Relaxed structures from a DFT study of the C11b MoSi2(110) / CsCl-type IrAl(110) junction

They can include metastable forms and reference structures, such as a clean host or a free molecule. Learned potentials proposed many of the starting structures, and made any amorphous part.

The stack (Al55Ir55Mo40Si80), relaxed in r2SCAN under constraints:
230
Lattice="9.0078 0 0 -0.5202 15.5982 0 0 0 33" pbc="T T F"
Si 1.091 0.645 6.5
Si 5.595 0.645 6.5
Mo 3.313 1.95 6.5
Mo 7.817 1.95 6.5
Si 1.031 3.254 6.5
Si 5.534 3.254 6.5
Si 3.213 4.545 6.5
Si 7.717 4.545 6.5
Mo 0.931 5.849 6.5
Mo 5.435 5.849 6.5
Si 3.152 7.154 6.5
Si 7.656 7.154 6.5
Si 0.831 8.444 6.5
Si 5.335 8.444 6.5
Mo 3.053 9.749 6.5
Mo 7.557 9.749 6.5
Si 0.77 11.053 6.5
Si 5.274 11.053 6.5
Si 2.953 12.344 6.5
Si 7.457 12.344 6.5
Mo 0.671 13.648 6.5
Mo 5.175 13.648 6.5
Si 2.892 14.953 6.5
Si 7.396 14.953 6.5
Mo 0 0 8.769
Mo 4.504 0 8.769
Si 2.221 1.305 8.769
Si 6.725 1.305 8.769
Si 4.404 2.595 8.769
Si 8.908 2.595 8.769
Mo 2.122 3.9 8.769
Mo 6.626 3.9 8.769
Si -0.16 5.204 8.769
Si 4.343 5.204 8.769
Si 2.022 6.494 8.769
Si 6.526 6.494 8.769
Mo -0.26 7.799 8.769
Mo 4.244 7.799 8.769
Si 1.961 9.104 8.769
Si 6.465 9.104 8.769
Si 4.144 10.394 8.769
Si 8.648 10.394 8.769
Mo 1.862 11.699 8.769
Mo 6.366 11.699 8.769
Si -0.421 13.003 8.769
Si 4.083 13.003 8.769
Si 1.762 14.294 8.769
Si 6.266 14.294 8.769
Si 1.093 0.645 11.043
Mo 3.313 1.947 11.021
Mo 7.816 1.948 11.018
Si 5.531 3.249 11.039
Si 1.026 3.255 11.046
Si 3.213 4.547 11.033
Si 7.719 4.545 11.026
Mo 5.434 5.846 11.023
Mo 0.932 5.854 11.022
Si 3.15 7.156 11.045
Si 7.654 7.16 11.039
Si 0.833 8.45 11.05
Mo 3.054 9.748 11.034
Mo 7.558 9.748 11.03
Si 2.96 12.34 11.046
Si 7.461 12.337 11.042
Mo 0.673 13.649 11.027
Mo 5.176 13.642 11.029
Si 2.895 14.947 11.04
Si 7.393 14.95 11.03
Si 5.601 0.641 11.053
Si 5.335 8.446 11.06
Si 0.773 11.049 11.063
Si 5.275 11.047 11.051
Mo 9 0.007 13.285
Si 2.232 1.302 13.29
Si 6.727 1.304 13.326
Si 4.389 2.59 13.293
Si 8.904 2.596 13.308
Mo 2.111 3.9 13.283
Mo 6.629 3.894 13.277
Si -0.169 5.202 13.274
Si 4.317 5.214 13.306
Si 2.033 6.493 13.318
Si 6.518 6.501 13.28
Mo 4.238 7.815 13.297
Mo 8.739 7.811 13.305
Si 1.975 9.095 13.334
Si 6.458 9.101 13.349
Si 4.139 10.394 13.336
Si 8.658 10.393 13.349
Mo 1.874 11.675 13.301
Mo 6.38 11.679 13.307
Si -0.409 12.997 13.288
Si 4.08 13 13.33
Si 1.789 14.274 13.313
Si 6.284 14.295 13.299
Mo 3.998 15.594 13.299
Si 1.114 0.576 15.442
Mo 5.451 5.839 15.445
Mo 3.295 1.94 15.511
Si 1.076 3.232 15.534
Si 5.498 3.333 15.463
Mo 0.917 5.849 15.453
Si 7.629 7.104 15.533
Si 7.495 12.39 15.526
Mo 0.658 13.646 15.462
Mo 5.204 13.639 15.467
Si 5.542 0.668 15.591
Mo 7.797 1.999 15.6
Si 7.746 4.627 15.558
Si 0.875 8.371 15.576
Si 5.276 8.438 15.603
Mo 3.061 9.732 15.633
Mo 7.559 9.741 15.622
Si 0.853 11.03 15.585
Si 5.234 11.121 15.574
Si 3.236 4.528 15.696
Si 3.112 7.023 15.746
Si 7.39 14.903 15.664
Si 2.857 14.957 15.671
Si 3.008 12.458 15.776
Ir 6.282 7.532 17.666
Ir -0.126 11.837 17.653
Ir 6.796 4.525 17.763
Ir 3.916 0.388 17.894
Al 1.403 1.257 17.933
Al 5.304 2.492 17.941
Ir 2.787 3.403 17.911
Al 0.345 4.081 17.88
Al 4.456 5.48 17.912
Al 8.658 6.793 17.856
Ir 1.055 9.068 17.913
Ir 5.12 10.319 17.881
Al 6.52 12.603 17.868
Al 1.704 13.904 17.911
Ir 8.332 14.761 17.914
Al 5.818 15.28 17.899
Ir 2.053 6.264 18.047
Al 3.559 8.294 17.951
Al 2.604 11.1 17.956
Ir 7.875 1.841 18.095
Al 7.592 9.686 18.149
Ir 4.112 13.135 18.059
Al 6.471 6.11 19.925
Al 3.349 1.885 19.998
Al 7.366 3.322 20.034
Ir 4.883 4.018 20.047
Al 2.416 4.736 20.041
Ir -0.08 5.417 20.044
Al 1.526 7.593 20.043
Ir 8.064 8.233 20.047
Al 5.584 8.917 19.999
Al 0.589 10.459 20
Ir 7.111 11.13 20.049
Al 4.648 11.78 20.043
Al -0.295 13.235 19.959
Al 3.759 14.644 20.049
Al 8.345 0.442 20.085
Ir 5.826 1.16 20.092
Ir 0.874 2.607 20.089
Ir 4.03 6.87 20.07
Ir 3.092 9.688 20.069
Ir 2.148 12.502 20.078
Ir 6.248 13.948 20.073
Ir 1.304 15.35 20.058
Ir 6.926 4.721 22.141
Ir 1.964 6.143 22.15
Ir 6.038 7.552 22.131
Ir 1.06 8.979 22.139
Ir 5.117 10.389 22.142
Ir 0.137 11.813 22.136
Ir 3.806 0.466 22.159
Al 1.335 1.179 22.167
Ir 7.852 1.888 22.158
Al 5.365 2.596 22.165
Ir 2.894 3.311 22.155
Al 0.404 4.012 22.173
Al 4.457 5.429 22.166
Al 8.498 6.836 22.176
Al 3.552 8.265 22.179
Al 7.591 9.681 22.16
Al 2.626 11.103 22.18
Al 6.683 12.527 22.182
Ir 4.211 13.226 22.155
Al 1.724 13.941 22.172
Ir 8.262 14.644 22.157
Al 5.771 15.357 22.181
Al 8.31 0.467 24.262
Ir 5.829 1.176 24.262
Al 3.349 1.885 24.262
Ir 0.869 2.594 24.262
Al 7.396 3.303 24.262
Ir 4.916 4.012 24.262
Al 2.436 4.721 24.262
Ir -0.045 5.43 24.262
Al 6.483 6.139 24.262
Ir 4.003 6.848 24.262
Al 1.522 7.557 24.262
Ir 8.05 8.266 24.262
Al 5.569 8.975 24.262
Ir 3.089 9.684 24.262
Al 0.609 10.393 24.262
Ir 7.136 11.102 24.262
Al 4.656 11.811 24.262
Ir 2.176 12.52 24.262
Al -0.305 13.229 24.262
Ir 6.223 13.938 24.262
Al 3.742 14.647 24.262
Ir 1.262 15.356 24.262
Ir 3.806 0.467 26.374
Al 1.326 1.176 26.374
Ir 7.853 1.885 26.374
Al 5.373 2.594 26.374
Ir 2.892 3.303 26.374
Al 0.412 4.012 26.374
Ir 6.94 4.721 26.374
Al 4.459 5.43 26.374
Ir 1.979 6.139 26.374
Al 8.506 6.848 26.374
Ir 6.026 7.557 26.374
Al 3.546 8.266 26.374
Ir 1.065 8.975 26.374
Al 7.593 9.684 26.374
Ir 5.113 10.393 26.374
Al 2.632 11.102 26.374
Ir 0.152 11.811 26.374
Al 6.679 12.52 26.374
Ir 4.199 13.229 26.374
Al 1.719 13.938 26.374
Ir 8.246 14.647 26.374
Al 5.766 15.356 26.374

The stack (Al55Ir55Mo40Si80), relaxed in r2SCAN under constraints:
230
Lattice="9.0078 0 0 -0.5202 15.5982 0 0 0 33" pbc="T T F"
Si 1.091 0.645 6.5
Si 5.595 0.645 6.5
Mo 3.313 1.95 6.5
Mo 7.817 1.95 6.5
Si 1.031 3.254 6.5
Si 5.534 3.254 6.5
Si 3.213 4.545 6.5
Si 7.717 4.545 6.5
Mo 0.931 5.849 6.5
Mo 5.435 5.849 6.5
Si 3.152 7.154 6.5
Si 7.656 7.154 6.5
Si 0.831 8.444 6.5
Si 5.335 8.444 6.5
Mo 3.053 9.749 6.5
Mo 7.557 9.749 6.5
Si 0.77 11.053 6.5
Si 5.274 11.053 6.5
Si 2.953 12.344 6.5
Si 7.457 12.344 6.5
Mo 0.671 13.648 6.5
Mo 5.175 13.648 6.5
Si 2.892 14.953 6.5
Si 7.396 14.953 6.5
Mo 0 0 8.769
Mo 4.504 0 8.769
Si 2.221 1.305 8.769
Si 6.725 1.305 8.769
Si 4.404 2.595 8.769
Si 8.908 2.595 8.769
Mo 2.122 3.9 8.769
Mo 6.626 3.9 8.769
Si -0.16 5.204 8.769
Si 4.343 5.204 8.769
Si 2.022 6.494 8.769
Si 6.526 6.494 8.769
Mo -0.26 7.799 8.769
Mo 4.244 7.799 8.769
Si 1.961 9.104 8.769
Si 6.465 9.104 8.769
Si 4.144 10.394 8.769
Si 8.648 10.394 8.769
Mo 1.862 11.699 8.769
Mo 6.366 11.699 8.769
Si -0.421 13.003 8.769
Si 4.083 13.003 8.769
Si 1.762 14.294 8.769
Si 6.266 14.294 8.769
Si 1.093 0.65 11.039
Si 5.598 0.644 11.046
Mo 3.311 1.952 11.02
Mo 7.815 1.951 11.017
Si 5.531 3.253 11.042
Si 3.209 4.55 11.039
Si 7.719 4.547 11.03
Mo 5.431 5.848 11.026
Mo 0.928 5.855 11.027
Si 3.144 7.157 11.045
Si 7.65 7.16 11.04
Si 0.829 8.451 11.05
Mo 3.05 9.749 11.033
Mo 7.554 9.75 11.029
Si 5.271 11.047 11.049
Si 2.954 12.341 11.043
Si 7.457 12.338 11.038
Mo 5.172 13.643 11.022
Mo 0.669 13.651 11.022
Si 2.891 14.95 11.033
Si 7.392 14.952 11.025
Si 1.023 3.258 11.051
Si 5.33 8.448 11.062
Si 0.768 11.051 11.059
Mo 4.511 -0.001 13.282
Mo 9 0.005 13.275
Si 2.233 1.309 13.29
Si 6.726 1.302 13.308
Si 4.391 2.596 13.29
Si 8.903 2.595 13.323
Mo 2.105 3.903 13.297
Mo 6.63 3.892 13.285
Si 4.312 5.222 13.31
Si 8.826 5.201 13.295
Si 2.022 6.496 13.327
Si 6.51 6.5 13.286
Mo 4.228 7.822 13.299
Mo 8.73 7.817 13.304
Si 1.963 9.102 13.333
Si 6.452 9.104 13.347
Si 4.127 10.402 13.332
Si 8.651 10.396 13.347
Mo 1.864 11.682 13.295
Mo 6.371 11.685 13.304
Si -0.416 12.996 13.278
Si 4.069 13.003 13.317
Si 1.785 14.283 13.305
Si 6.272 14.295 13.275
Si 5.506 3.327 15.447
Mo 0.648 13.659 15.442
Si 1.124 0.568 15.454
Si 5.544 0.668 15.537
Mo 3.324 1.958 15.508
Mo 0.896 5.858 15.462
Mo 5.44 5.852 15.457
Si 7.612 7.109 15.521
Si 7.478 12.394 15.53
Mo 5.183 13.647 15.452
Mo 7.833 1.902 15.598
Si 1.08 3.23 15.586
Si 0.865 8.376 15.571
Si 5.247 8.467 15.584
Mo 3.038 9.762 15.63
Mo 7.551 9.755 15.618
Si 0.825 11.057 15.597
Si 5.223 11.126 15.573
Si 7.362 14.872 15.563
Si 3.241 4.54 15.67
Si 7.718 4.6 15.653
Si 2.987 12.474 15.749
Si 2.862 14.968 15.689
Si 3.091 7.039 15.767
Ir 6.226 7.649 17.647
Ir -0.183 11.953 17.66
Ir 8.306 14.951 17.775
Ir 3.829 0.484 17.906
Al 1.313 1.393 17.936
Al 5.211 2.627 17.929
Ir 2.698 3.504 17.889
Al 0.275 4.203 17.893
Ir 6.766 4.717 17.897
Al 4.392 5.586 17.907
Al 8.586 6.883 17.862
Ir 0.978 9.168 17.879
Ir 5.042 10.418 17.907
Al 2.539 11.192 17.948
Al 6.449 12.693 17.852
Al 1.642 14.007 17.907
Al 5.751 15.402 17.877
Al 3.492 8.387 17.952
Ir 4.045 13.222 18.043
Ir 7.749 2.039 18.091
Ir 1.984 6.353 18.054
Al 7.513 9.8 18.144
Al 6.386 6.248 19.949
Al -0.378 13.373 19.921
Al 8.254 0.563 20.034
Al 3.263 2.002 19.992
Al 2.332 4.842 20.043
Al 1.444 7.705 20.037
Ir 7.988 8.354 20.044
Al 5.504 9.025 19.994
Al 0.509 10.568 19.994
Ir 7.036 11.25 20.041
Al 4.567 11.89 20.038
Ir 6.172 14.066 20.041
Al 3.676 14.75 20.037
Ir 1.211 15.467 20.043
Ir 5.737 1.279 20.084
Ir 0.786 2.726 20.086
Al 7.274 3.444 20.076
Ir 4.788 4.134 20.051
Ir -0.159 5.536 20.064
Ir 3.943 6.983 20.074
Ir 3.001 9.796 20.063
Ir 2.063 12.614 20.064
Ir 3.715 0.575 22.149
Ir 6.834 4.839 22.149
Ir 1.875 6.258 22.148
Ir 5.951 7.67 22.13
Ir 0.971 9.094 22.135
Ir 5.029 10.505 22.132
Ir 0.05 11.932 22.125
Ir 4.123 13.34 22.144
Ir 8.17 14.763 22.136
Al 1.244 1.29 22.158
Ir 7.764 1.998 22.151
Al 5.273 2.707 22.159
Ir 2.802 3.42 22.152
Al 0.316 4.126 22.174
Al 4.364 5.543 22.165
Al 8.412 6.956 22.175
Al 3.462 8.38 22.174
Al 7.505 9.802 22.154
Al 2.537 11.219 22.172
Al 6.597 12.647 22.17
Al 1.632 14.055 22.16
Al 5.684 15.472 22.167
Al 8.215 0.582 24.254
Ir 5.735 1.291 24.254
Al 3.255 2 24.254
Ir 0.774 2.709 24.254
Al 7.302 3.418 24.254
Ir 4.821 4.127 24.254
Al 2.341 4.836 24.254
Ir -0.139 5.545 24.254
Al 6.388 6.254 24.254
Ir 3.908 6.963 24.254
Al 1.428 7.672 24.254
Ir 7.955 8.381 24.254
Al 5.475 9.09 24.254
Ir 2.995 9.799 24.254
Al 0.514 10.508 24.254
Ir 7.042 11.217 24.254
Al 4.561 11.926 24.254
Ir 2.081 12.635 24.254
Al -0.399 13.344 24.254
Ir 6.128 14.053 24.254
Al 3.648 14.762 24.254
Ir 1.168 15.471 24.254
Ir 3.711 0.582 26.366
Al 1.231 1.291 26.366
Ir 7.759 2 26.366
Al 5.278 2.709 26.366
Ir 2.798 3.418 26.366
Al 0.318 4.127 26.366
Ir 6.845 4.836 26.366
Al 4.365 5.545 26.366
Ir 1.884 6.254 26.366
Al 8.412 6.963 26.366
Ir 5.932 7.672 26.366
Al 3.451 8.381 26.366
Ir 0.971 9.09 26.366
Al 7.498 9.799 26.366
Ir 5.018 10.508 26.366
Al 2.538 11.217 26.366
Ir 0.057 11.926 26.366
Al 6.585 12.635 26.366
Ir 4.105 13.344 26.366
Al 1.624 14.053 26.366
Ir 8.152 14.762 26.366
Al 5.671 15.471 26.366

The stack (Al55Ir55Mo40Si80), relaxed in r2SCAN under constraints:
230
Lattice="9.0078 0 0 -0.5202 15.5982 0 0 0 33" pbc="T T F"
Si 1.091 0.645 6.5
Si 5.595 0.645 6.5
Mo 3.313 1.95 6.5
Mo 7.817 1.95 6.5
Si 1.031 3.254 6.5
Si 5.534 3.254 6.5
Si 3.213 4.545 6.5
Si 7.717 4.545 6.5
Mo 0.931 5.849 6.5
Mo 5.435 5.849 6.5
Si 3.152 7.154 6.5
Si 7.656 7.154 6.5
Si 0.831 8.444 6.5
Si 5.335 8.444 6.5
Mo 3.053 9.749 6.5
Mo 7.557 9.749 6.5
Si 0.77 11.053 6.5
Si 5.274 11.053 6.5
Si 2.953 12.344 6.5
Si 7.457 12.344 6.5
Mo 0.671 13.648 6.5
Mo 5.175 13.648 6.5
Si 2.892 14.953 6.5
Si 7.396 14.953 6.5
Mo 0 0 8.769
Mo 4.504 0 8.769
Si 2.221 1.305 8.769
Si 6.725 1.305 8.769
Si 4.404 2.595 8.769
Si 8.908 2.595 8.769
Mo 2.122 3.9 8.769
Mo 6.626 3.9 8.769
Si -0.16 5.204 8.769
Si 4.343 5.204 8.769
Si 2.022 6.494 8.769
Si 6.526 6.494 8.769
Mo -0.26 7.799 8.769
Mo 4.244 7.799 8.769
Si 1.961 9.104 8.769
Si 6.465 9.104 8.769
Si 4.144 10.394 8.769
Si 8.648 10.394 8.769
Mo 1.862 11.699 8.769
Mo 6.366 11.699 8.769
Si -0.421 13.003 8.769
Si 4.083 13.003 8.769
Si 1.762 14.294 8.769
Si 6.266 14.294 8.769
Mo 7.82 1.949 11.032
Mo 3.31 1.951 11.032
Si 3.212 4.548 11.045
Si 7.724 4.547 11.029
Mo 0.935 5.846 11.031
Mo 5.434 5.85 11.02
Si 3.146 7.157 11.047
Si 7.657 7.154 11.039
Si 0.84 8.446 11.03
Mo 7.559 9.747 11.023
Mo 3.052 9.752 11.024
Si 0.763 11.052 11.03
Si 2.953 12.345 11.038
Si 7.464 12.341 11.047
Mo 5.177 13.648 11.02
Mo 0.667 13.653 11.031
Si 7.399 14.95 11.045
Si 2.887 14.951 11.03
Si 1.095 0.647 11.059
Si 5.597 0.642 11.054
Si 1.028 3.253 11.059
Si 5.534 3.258 11.054
Si 5.331 8.447 11.052
Si 5.279 11.051 11.052
Si 2.234 1.305 13.341
Si 6.738 1.302 13.297
Si 4.393 2.599 13.297
Si 8.897 2.596 13.34
Mo 2.116 3.906 13.323
Mo 6.621 3.915 13.285
Si -0.173 5.201 13.325
Si 4.334 5.239 13.315
Si 2.032 6.499 13.34
Si 6.511 6.5 13.278
Mo -0.245 7.798 13.268
Mo 4.23 7.825 13.293
Si 1.956 9.113 13.322
Si 6.471 9.086 13.312
Si 4.141 10.413 13.312
Si 8.655 10.386 13.321
Mo 1.848 11.702 13.268
Mo 6.381 11.674 13.292
Si -0.429 13 13.341
Si 4.1 12.999 13.277
Si 1.776 14.298 13.325
Si 6.277 14.26 13.315
Mo -0.512 15.593 13.323
Mo 3.99 15.584 13.285
Si 5.589 0.638 15.422
Si 5.543 3.262 15.421
Si 7.684 7.075 15.403
Si 2.929 12.423 15.402
Mo 0.937 5.838 15.52
Mo 5.443 5.926 15.52
Mo 7.579 9.657 15.54
Mo 3.033 9.843 15.539
Mo 5.168 13.573 15.519
Mo 0.667 13.661 15.521
Si 1.103 0.623 15.593
Mo 7.79 1.9 15.564
Mo 3.341 2.003 15.565
Si 1.019 3.28 15.591
Si 3.291 4.616 15.58
Si 0.879 8.382 15.63
Si 5.245 8.513 15.568
Si 5.368 10.986 15.567
Si 0.724 11.118 15.627
Si 7.32 14.885 15.583
Si 3.089 7.186 15.799
Si 7.522 12.315 15.8
Si 7.681 4.578 15.881
Si 2.93 14.921 15.875
Ir 2.46 4.004 17.745
Ir 0.801 9.754 17.736
Ir 8.148 15.505 17.749
Al 4.252 6.14 17.94
Al 8.327 7.574 17.911
Ir 5.901 8.31 17.896
Ir 4.705 11.204 17.89
Al 2.28 11.938 17.909
Al 6.358 13.371 17.939
Al 6.083 0.579 17.968
Al 1.06 1.956 17.991
Al 5.047 3.339 17.967
Al 0.138 4.842 18.015
Ir 1.816 6.9 18.019
Al 3.348 8.973 17.962
Al 7.262 10.538 17.961
Ir -0.214 12.61 18.021
Al 1.465 14.671 18.013
Ir 3.567 1.247 18.102
Ir 7.562 2.67 18.101
Ir 6.707 5.395 18.059
Ir 3.905 14.122 18.057
Al 2.163 5.47 20.045
Al 1.266 8.344 20.027
Ir 7.81 9.059 20.043
Al 5.305 9.758 19.978
Ir 2.8 10.454 20.042
Al 0.337 11.168 20.027
Al 8.447 14.042 20.045
Ir 1.519 0.533 20.128
Al 8.063 1.222 20.062
Al 3.067 2.693 20.062
Ir 0.603 3.381 20.128
Al 7.113 4.079 20.138
Ir 4.608 4.785 20.099
Ir 8.692 6.22 20.123
Al 6.228 6.913 20.052
Ir 3.769 7.621 20.072
Ir 6.841 11.891 20.072
Al 4.382 12.6 20.05
Ir 1.919 13.293 20.122
Ir 6.002 14.728 20.098
Al 3.498 15.435 20.138
Ir 5.565 1.958 20.163
Al 6.03 0.537 22.221
Ir 3.537 1.248 22.209
Al 1.061 1.957 22.218
Ir 7.594 2.666 22.209
Al 5.101 3.378 22.221
Ir 2.624 4.087 22.196
Al 0.148 4.8 22.217
Ir 6.664 5.509 22.199
Al 4.191 6.215 22.207
Ir 1.723 6.93 22.172
Al 8.244 7.643 22.203
Ir 5.77 8.347 22.159
Al 3.285 9.049 22.185
Ir 0.802 9.756 22.161
Al 7.325 10.464 22.185
Ir 4.841 11.166 22.158
Al 2.367 11.87 22.203
Ir -0.12 12.582 22.172
Al 6.419 13.297 22.207
Ir 3.947 14.003 22.199
Al 1.455 14.713 22.217
Ir 7.987 15.426 22.196
Ir 1.518 0.539 24.299
Al 8.046 1.248 24.299
Ir 5.566 1.957 24.299
Al 3.085 2.666 24.299
Ir 0.605 3.375 24.299
Al 7.132 4.084 24.299
Ir 4.652 4.793 24.299
Al 2.172 5.502 24.299
Ir 8.699 6.211 24.299
Al 6.219 6.92 24.299
Ir 3.739 7.629 24.299
Al 1.258 8.338 24.299
Ir 7.786 9.047 24.299
Al 5.305 9.756 24.299
Ir 2.825 10.465 24.299
Al 0.345 11.174 24.299
Ir 6.872 11.883 24.299
Al 4.392 12.592 24.299
Ir 1.912 13.301 24.299
Al 8.439 14.01 24.299
Ir 5.959 14.719 24.299
Al 3.479 15.428 24.299
Al 6.022 0.539 26.411
Ir 3.542 1.248 26.411
Al 1.062 1.957 26.411
Ir 7.589 2.666 26.411
Al 5.109 3.375 26.411
Ir 2.628 4.084 26.411
Al 0.148 4.793 26.411
Ir 6.676 5.502 26.411
Al 4.195 6.211 26.411
Ir 1.715 6.92 26.411
Al 8.242 7.629 26.411
Ir 5.762 8.338 26.411
Al 3.282 9.047 26.411
Ir 0.802 9.756 26.411
Al 7.329 10.465 26.411
Ir 4.849 11.174 26.411
Al 2.368 11.883 26.411
Ir -0.112 12.592 26.411
Al 6.416 13.301 26.411
Ir 3.935 14.01 26.411
Al 1.455 14.719 26.411
Ir 7.982 15.428 26.411

The stack (Al54Ir54Mo40Si80), relaxed in r2SCAN under constraints:
228
Lattice="9.0078 0 0 -0.5202 15.5982 0 0 0 33" pbc="T T F"
Si 1.091 0.645 6.5
Si 5.595 0.645 6.5
Mo 3.313 1.95 6.5
Mo 7.817 1.95 6.5
Si 1.031 3.254 6.5
Si 5.534 3.254 6.5
Si 3.213 4.545 6.5
Si 7.717 4.545 6.5
Mo 0.931 5.849 6.5
Mo 5.435 5.849 6.5
Si 3.152 7.154 6.5
Si 7.656 7.154 6.5
Si 0.831 8.444 6.5
Si 5.335 8.444 6.5
Mo 3.053 9.749 6.5
Mo 7.557 9.749 6.5
Si 0.77 11.053 6.5
Si 5.274 11.053 6.5
Si 2.953 12.344 6.5
Si 7.457 12.344 6.5
Mo 0.671 13.648 6.5
Mo 5.175 13.648 6.5
Si 2.892 14.953 6.5
Si 7.396 14.953 6.5
Mo 0 0 8.769
Mo 4.504 0 8.769
Si 2.221 1.305 8.769
Si 6.725 1.305 8.769
Si 4.404 2.595 8.769
Si 8.908 2.595 8.769
Mo 2.122 3.9 8.769
Mo 6.626 3.9 8.769
Si -0.16 5.204 8.769
Si 4.343 5.204 8.769
Si 2.022 6.494 8.769
Si 6.526 6.494 8.769
Mo -0.26 7.799 8.769
Mo 4.244 7.799 8.769
Si 1.961 9.104 8.769
Si 6.465 9.104 8.769
Si 4.144 10.394 8.769
Si 8.648 10.394 8.769
Mo 1.862 11.699 8.769
Mo 6.366 11.699 8.769
Si -0.421 13.003 8.769
Si 4.083 13.003 8.769
Si 1.762 14.294 8.769
Si 6.266 14.294 8.769
Si 5.595 0.651 11.049
Mo 3.313 1.949 11.029
Mo 7.817 1.949 11.021
Si 1.031 3.247 11.049
Si 3.216 4.537 11.035
Si 7.72 4.54 11.046
Mo 0.931 5.844 11.023
Mo 5.435 5.851 11.014
Si 3.149 7.154 11.035
Si 7.66 7.152 11.038
Si 5.338 8.447 11.042
Mo 3.053 9.749 11.023
Mo 7.557 9.748 11.026
Si 0.767 11.05 11.042
Si 2.956 12.343 11.035
Si 7.453 12.345 11.038
Mo 0.671 13.646 11.014
Mo 5.175 13.653 11.023
Si 2.89 14.96 11.035
Si 7.393 14.957 11.046
Si 1.095 0.652 11.062
Si 5.531 3.247 11.063
Si 0.841 8.446 11.052
Si 5.264 11.051 11.052
Mo 4.492 0.013 13.3
Mo 9.004 0.028 13.284
Si 6.731 1.295 13.317
Si 8.902 2.603 13.317
Mo 2.133 3.886 13.3
Mo 6.629 3.87 13.284
Si -0.168 5.204 13.327
Si 4.348 5.185 13.265
Si 2.033 6.494 13.283
Si 6.548 6.478 13.274
Mo -0.24 7.798 13.297
Mo 4.238 7.8 13.278
Si 6.466 9.101 13.304
Si 8.646 10.396 13.304
Mo 1.867 11.697 13.278
Mo 6.345 11.699 13.297
Si 4.072 13.002 13.283
Si 8.565 13.018 13.274
Si 1.757 14.311 13.265
Si 6.273 14.292 13.328
Si 2.227 1.315 13.385
Si 4.398 2.583 13.385
Si 1.976 9.112 13.36
Si 4.129 10.384 13.36
Mo 5.425 5.828 15.39
Mo 0.679 13.668 15.39
Si 5.629 0.573 15.548
Si 0.996 3.325 15.548
Si 3.266 4.593 15.533
Mo 0.935 5.862 15.488
Si 3.109 7.097 15.546
Si 5.326 8.349 15.533
Mo 7.556 9.748 15.501
Si 0.779 11.147 15.533
Si 2.995 12.399 15.546
Mo 5.17 13.634 15.489
Si 2.839 14.902 15.533
Si 1.027 0.695 15.63
Mo 7.816 1.949 15.559
Si 5.598 3.203 15.631
Si 7.58 7.164 15.562
Si 0.778 8.527 15.605
Mo 3.052 9.748 15.635
Si 5.326 10.969 15.605
Si 7.533 12.332 15.562
Mo 3.312 1.949 15.709
Si 7.737 4.65 15.696
Si 7.375 14.846 15.697
Ir 4.659 4.132 17.642
Ir 1.445 15.365 17.642
Ir 4.202 7.224 17.665
Ir 8.332 8.005 17.693
Ir 6.779 11.492 17.692
Ir 1.901 12.271 17.664
Ir 5.757 1.396 17.793
Ir 0.867 2.503 17.794
Al 2.267 4.724 17.831
Al 6.488 6.095 17.808
Al 1.739 7.598 17.831
Al 4.365 11.9 17.832
Al -0.384 13.402 17.808
Al 3.837 14.775 17.831
Al 8.243 0.59 17.879
Al 7.39 3.309 17.879
Al 5.847 9.158 17.857
Al 0.257 10.339 17.857
Ir -0.123 5.27 17.971
Ir 6.227 14.227 17.972
Al 4.44 5.532 19.827
Al 3.551 8.431 19.798
Al 2.553 11.066 19.798
Al 1.665 13.965 19.826
Ir 3.771 0.538 19.906
Al 1.359 1.189 19.865
Al 5.266 2.71 19.865
Ir 2.853 3.362 19.906
Ir 2.004 6.211 19.933
Al 8.503 6.861 19.929
Ir 6.056 7.63 19.913
Ir 1.035 8.998 19.948
Al 7.556 9.749 19.868
Ir 5.069 10.499 19.948
Ir 0.048 11.867 19.913
Al 6.609 12.635 19.929
Ir 4.101 13.287 19.933
Ir 7.816 1.949 19.992
Al 0.41 3.996 19.955
Ir 6.88 4.756 19.979
Ir 8.232 14.741 19.978
Al 5.695 15.501 19.955
Ir 5.789 1.257 22.037
Al 3.312 1.949 22.015
Ir 0.836 2.642 22.037
Ir 4.874 4.082 22.02
Al 2.424 4.769 22.009
Ir -0.057 5.484 22.029
Al 6.449 6.21 22.038
Ir 3.988 6.929 21.999
Al 1.5 7.622 22.038
Ir 8.004 8.32 22.035
Al 5.539 9.047 22.021
Ir 3.052 9.748 22.006
Al 0.566 10.45 22.021
Ir 7.108 11.177 22.035
Al 4.605 11.875 22.038
Ir 2.117 12.568 21.999
Al -0.344 13.287 22.038
Ir 6.162 14.013 22.029
Al 3.68 14.729 22.009
Ir 1.23 15.415 22.019
Al 8.28 0.529 22.063
Al 7.353 3.37 22.063
Ir 3.769 0.531 24.128
Al 1.289 1.24 24.128
Ir 7.816 1.949 24.128
Al 5.336 2.658 24.128
Ir 2.855 3.367 24.128
Al 0.375 4.076 24.128
Ir 6.903 4.785 24.128
Al 4.422 5.494 24.128
Ir 1.942 6.203 24.128
Al 8.469 6.912 24.128
Ir 5.989 7.621 24.128
Al 3.509 8.33 24.128
Ir 1.029 9.039 24.128
Al 7.556 9.748 24.128
Ir 5.076 10.457 24.128
Al 2.595 11.166 24.128
Ir 0.115 11.875 24.128
Al 6.643 12.584 24.128
Ir 4.162 13.293 24.128
Al 1.682 14.002 24.128
Ir 8.209 14.711 24.128
Al 5.729 15.421 24.128
Al 8.273 0.531 26.24
Ir 5.793 1.24 26.24
Al 3.312 1.949 26.24
Ir 0.832 2.658 26.24
Al 7.359 3.367 26.24
Ir 4.879 4.076 26.24
Al 2.399 4.785 26.24
Ir -0.082 5.494 26.24
Al 6.446 6.203 26.24
Ir 3.966 6.912 26.24
Al 1.485 7.621 26.24
Ir 8.013 8.33 26.24
Al 5.532 9.039 26.24
Ir 3.052 9.748 26.24
Al 0.572 10.457 26.24
Ir 7.099 11.166 26.24
Al 4.619 11.875 26.24
Ir 2.139 12.584 26.24
Al -0.342 13.293 26.24
Ir 6.186 14.002 26.24
Al 3.705 14.711 26.24
Ir 1.225 15.421 26.24
